Relaxed crystal structures

Cd3ZnTe4 (P-43m), relaxed in HSEsol:
{"group": "P-43m", "cell": {"a": 6.376}, "sites": [["Cd", "3c", 0, 0.5, 0.5], ["Zn", "1a", 0, 0, 0], ["Te", "4e", 0.2402, 0.2402, 0.2402]]}

Cd12Zn4OTe15 (R3m), relaxed in HSEsol:
{"group": "R3m", "cell": {"a": 17.762, "c": 10.826}, "sites": [["O", "3a", 0, 0, 0.238], ["Zn", "3a", 0, 0, 0.0554], ["Zn", "9b", 0.1675, -0.1675, 0.3295], ["Cd", "9b", -0.0685, 0.0685, 0.315], ["Cd", "9b", 0.0817, -0.0817, 0.673], ["Cd", "18c", -0.2533, -0.2496, -0.0017], ["Te", "9b", 0.1665, -0.1665, 0.5745], ["Te", "9b", 0.0765, -0.0765, -0.0686], ["Te", "9b", 0.2484, -0.2484, 0.2419], ["Te", "18c", -0.246, -0.2403, 0.2544]]}

AgCd11Zn4Te15F (Cm), relaxed in HSEsol:
{"group": "Cm", "cell": {"a": 12.871, "b": 18.041, "c": 10.93, "beta": 125.65}, "sites": [["F", "2a", 0.167, 0, 0.233], ["Zn", "2a", 0.0125, 0, 0.0292], ["Zn", "2a", 0.5106, 0, 0.996], ["Zn", "4b", 0.2558, 0.2486, 0.5084], ["Cd", "2a", 0.2311, 0, 0.4725], ["Cd", "4b", 0.412, 0.1525, 0.2554], ["Ag", "2a", 0.7702, 0, 0.5141], ["Cd", "4b", 0.6273, 0.123, 0.7471], ["Cd", "4b", 0.9986, 0.2479, -0.0075], ["Cd", "4b", 0.8701, 0.1247, 0.2488], ["Cd", "4b", 0.1244, 0.1207, 0.7507], ["Te", "2a", 0.7425, 0, 0.2438], ["Te", "4b", 0.498, 0.2497, 0.7389], ["Te", "2a", 0.0107, 0, 0.7843], ["Te", "4b", 0.8815, 0.1203, 0.002], ["Te", "2a", 0.4895, 0, 0.7367], ["Te", "4b", 0.649, 0.1277, 0.5088], ["Te", "4b", 0.2485, 0.2478, 0.2589], ["Te", "4b", 0.1287, 0.13, 0.4966], ["Te", "4b", 0.385, 0.1191, -0.0062]]}

AgCd11Zn4Te15Br (Cm), no spin, relaxed in HSEsol:
{"group": "Cm", "cell": {"a": 12.743, "b": 17.977, "c": 11.009, "beta": 124.83}, "sites": [["Br", "2a", 0.2673, 0, 0.2624], ["Zn", "2a", -0.039, 0, -0.0463], ["Zn", "2a", 0.5087, 0, 1.0025], ["Zn", "4b", 0.251, 0.251, 0.4999], ["Cd", "2a", 0.2595, 0, 0.5124], ["Cd", "4b", 0.3927, 0.1299, 0.2589], ["Ag", "2a", 0.7597, 0, 0.5037], ["Cd", "4b", 0.6292, 0.1272, 0.7474], ["Cd", "4b", 1.0058, 0.2516, -0.0003], ["Cd", "4b", 0.8754, 0.1227, 0.2518], ["Cd", "4b", 0.1297, 0.1256, 0.7504], ["Te", "2a", 0.7412, 0, 0.2429], ["Te", "4b", 0.4917, 0.2502, 0.7377], ["Te", "2a", 0.0051, 0, 0.7549], ["Te", "4b", 0.8828, 0.1224, 0.0013], ["Te", "2a", 0.5089, 0, 0.7616], ["Te", "4b", 0.6408, 0.1273, 0.5041], ["Te", "4b", 0.2532, 0.2486, 0.2597], ["Te", "4b", 0.1325, 0.129, 0.4964], ["Te", "4b", 0.3832, 0.119, 0.0004]]}

Cd11Zn4InPTe15 (Cm), relaxed in HSEsol:
{"group": "Cm", "cell": {"a": 12.706, "b": 17.925, "c": 10.985, "beta": 125.52}, "sites": [["P", "2a", 0.2364, 0, 0.2369], ["Zn", "2a", 0.0235, 0, 0.0298], ["Zn", "2a", 0.4929, 0, 0.995], ["Zn", "4b", 0.2504, 0.2501, 0.4981], ["Cd", "2a", 0.2481, 0, 0.4705], ["Cd", "4b", 0.3548, 0.1112, 0.2433], ["In", "2a", 0.7494, 0, 0.5011], ["Cd", "4b", 0.6252, 0.1229, 0.7521], ["Cd", "4b", 0.9991, 0.2501, 0.0016], ["Cd", "4b", 0.878, 0.128, 0.2508], ["Cd", "4b", 0.126, 0.1253, 0.7471], ["Te", "2a", 0.7413, 0, 0.2409], ["Te", "4b", 0.4909, 0.25, 0.7407], ["Te", "2a", 0, 0, 0.7625], ["Te", "4b", 0.8818, 0.1182, 0.0004], ["Te", "2a", 0.493, 0, 0.7545], ["Te", "4b", 0.6228, 0.1287, 0.4934], ["Te", "4b", 0.2521, 0.2479, 0.26], ["Te", "4b", 0.1337, 0.1288, 0.4997], ["Te", "4b", 0.379, 0.12, 0.0039]]}

Cd12Zn3InNTe15 (R3m), relaxed in HSEsol:
{"group": "R3m", "cell": {"a": 17.831, "c": 10.877}, "sites": [["N", "3a", 0, 0, 0.2433], ["In", "3a", 0, 0, 0.0508], ["Zn", "9b", 0.1672, -0.1672, 0.3282], ["Cd", "9b", -0.0663, 0.0663, 0.3164], ["Cd", "9b", 0.082, -0.082, 0.6656], ["Cd", "18c", -0.255, -0.2535, 0.0035], ["Te", "9b", 0.167, -0.167, 0.5735], ["Te", "9b", 0.0807, -0.0807, -0.0747], ["Te", "9b", 0.2477, -0.2477, 0.2418], ["Te", "18c", -0.2453, -0.2403, 0.2573]]}

Cd12Zn3InNTe15 (R3m), relaxed in HSE06:
{"group": "R3m", "cell": {"a": 18.064, "c": 11.018}, "sites": [["N", "3a", 0, 0, 0.2428], ["In", "3a", 0, 0, 0.0511], ["Zn", "9b", 0.1672, -0.1672, 0.3282], ["Cd", "9b", -0.0663, 0.0663, 0.3156], ["Cd", "9b", 0.0819, -0.0819, 0.6655], ["Cd", "18c", -0.2549, -0.2534, 0.0035], ["Te", "9b", 0.1669, -0.1669, 0.5736], ["Te", "9b", 0.0806, -0.0806, -0.0744], ["Te", "9b", 0.2478, -0.2478, 0.2418], ["Te", "18c", -0.2456, -0.2405, 0.257]]}

Cd11Zn4InNTe15 (Cm), no spin, relaxed in HSEsol:
{"group": "Cm", "cell": {"a": 12.557, "b": 17.773, "c": 10.839, "beta": 125.51}, "sites": [["N", "2a", 0.2404, 0, 0.2511], ["Zn", "2a", 0.0606, 0, 0.0654], ["Zn", "2a", 0.4931, 0, 0.9945], ["Zn", "4b", 0.2481, 0.2518, 0.4948], ["In", "2a", 0.247, 0, 0.4498], ["Cd", "4b", 0.3461, 0.0988, 0.2491], ["Cd", "2a", 0.7537, 0, 0.5097], ["Cd", "4b", 0.6317, 0.1244, 0.7503], ["Cd", "4b", 0.9971, 0.2512, 0.0036], ["Cd", "4b", 0.8707, 0.1276, 0.2434], ["Cd", "4b", 0.1256, 0.1218, 0.7491], ["Te", "2a", 0.739, 0, 0.2394], ["Te", "4b", 0.4916, 0.25, 0.7408], ["Te", "2a", 0.0062, 0, 0.7801], ["Te", "4b", 0.8909, 0.1145, 0.0042], ["Te", "2a", 0.4903, 0, 0.7431], ["Te", "4b", 0.6174, 0.1288, 0.4862], ["Te", "4b", 0.2539, 0.2433, 0.2585], ["Te", "4b", 0.1338, 0.1255, 0.4946], ["Te", "4b", 0.378, 0.1181, 0.0109]]}

Cd11Zn4AlPTe15 (Cm), relaxed in HSEsol:
{"group": "Cm", "cell": {"a": 12.672, "b": 17.854, "c": 10.945, "beta": 125.57}, "sites": [["P", "2a", 0.2353, 0, 0.2352], ["Zn", "2a", 0.0216, 0, 0.0275], ["Zn", "2a", 0.4945, 0, 0.9994], ["Zn", "4b", 0.251, 0.2523, 0.4981], ["Cd", "2a", 0.2471, 0, 0.4699], ["Cd", "4b", 0.3577, 0.1104, 0.2451], ["Al", "2a", 0.7501, 0, 0.5016], ["Cd", "4b", 0.6252, 0.1217, 0.7496], ["Cd", "4b", 0.9991, 0.2499, 0.0015], ["Cd", "4b", 0.8772, 0.1269, 0.2529], ["Cd", "4b", 0.1233, 0.1241, 0.7451], ["Te", "2a", 0.7419, 0, 0.2542], ["Te", "4b", 0.492, 0.2495, 0.7406], ["Te", "2a", 0.9876, 0, 0.7503], ["Te", "4b", 0.8809, 0.118, 0.0014], ["Te", "2a", 0.4924, 0, 0.7561], ["Te", "4b", 0.6296, 0.122, 0.4939], ["Te", "4b", 0.2531, 0.2472, 0.2602], ["Te", "4b", 0.1344, 0.1301, 0.4997], ["Te", "4b", 0.3775, 0.1201, 0.0025]]}

LiCd12Zn3HTe15 (R3m), relaxed in HSEsol:
{"group": "R3m", "cell": {"a": 17.763, "c": 11.123}, "sites": [["H", "3a", 0, 0, 0.3185], ["Li", "3a", 0, 0, -0.0243], ["Zn", "9b", 0.1663, -0.1663, 0.33], ["Cd", "9b", -0.0717, 0.0717, 0.3389], ["Cd", "9b", 0.0856, -0.0856, 0.671], ["Cd", "18c", -0.255, -0.2511, -0.0008], ["Te", "9b", 0.1681, -0.1681, 0.5687], ["Te", "9b", 0.0826, -0.0826, -0.0819], ["Te", "9b", 0.2478, -0.2478, 0.2528], ["Te", "18c", -0.2439, -0.2383, 0.2519]]}

Cd9Zn2InPTe11 (P3m1), relaxed in HSEsol:
{"group": "P3m1", "cell": {"a": 9.006, "c": 10.966}, "sites": [["P", "1a", 0, 0, 0.2351], ["Zn", "1a", 0, 0, 0.024], ["In", "1c", "2/3", "1/3", 0.3255], ["Zn", "1b", "1/3", "2/3", 0.6572], ["Te", "1c", "2/3", "1/3", 0.5819], ["Te", "1b", "1/3", "2/3", 0.8988], ["Cd", "3d", 0.1465, -0.1465, 0.3222], ["Cd", "3d", 0.8387, -0.8387, 0.6661], ["Cd", "3d", 0.5012, -0.5012, 0.9908], ["Te", "3d", 0.8432, -0.8432, 0.9201], ["Te", "3d", 0.4969, -0.4969, 0.2481], ["Te", "3d", 0.1729, -0.1729, 0.5769]]}

LaCd12Zn3NTe15 (R3m), relaxed in HSEsol:
{"group": "R3m", "cell": {"a": 17.849, "c": 11.075}, "sites": [["N", "3a", 0, 0, 0.2704], ["La", "3a", 0, 0, 0.0752], ["Zn", "9b", 0.1658, -0.1658, 0.3284], ["Cd", "9b", -0.0675, 0.0675, 0.3372], ["Cd", "9b", 0.0845, -0.0845, 0.6634], ["Cd", "18c", -0.2574, -0.2542, 0.0013], ["Te", "9b", 0.1682, -0.1682, 0.5694], ["Te", "9b", 0.0851, -0.0851, -0.0851], ["Te", "9b", 0.2471, -0.2471, 0.2504], ["Te", "18c", -0.2433, -0.2384, 0.2533]]}

Cd11Zn4AlPTe15 (Cm), relaxed in HSE06:
{"group": "Cm", "cell": {"a": 12.825, "b": 18.093, "c": 11.088, "beta": 125.52}, "sites": [["P", "2a", 0.2358, 0, 0.236], ["Zn", "2a", 0.0226, 0, 0.0297], ["Zn", "2a", 0.4944, 0, 0.9995], ["Zn", "4b", 0.2513, 0.2524, 0.4982], ["Cd", "2a", 0.2471, 0, 0.4697], ["Cd", "4b", 0.3571, 0.1103, 0.2445], ["Al", "2a", 0.7502, 0, 0.5013], ["Cd", "4b", 0.6257, 0.1216, 0.75], ["Cd", "4b", 0.9989, 0.25, 0.0013], ["Cd", "4b", 0.8772, 0.1272, 0.2531], ["Cd", "4b", 0.1228, 0.1242, 0.7446], ["Te", "2a", 0.7419, 0, 0.2555], ["Te", "4b", 0.4921, 0.2493, 0.7405], ["Te", "2a", 0.9862, 0, 0.7483], ["Te", "4b", 0.881, 0.1182, 0.002], ["Te", "2a", 0.4928, 0, 0.7565], ["Te", "4b", 0.6305, 0.1213, 0.4941], ["Te", "4b", 0.2527, 0.2472, 0.2598], ["Te", "4b", 0.1341, 0.1303, 0.4995], ["Te", "4b", 0.3769, 0.1201, 0.0018]]}
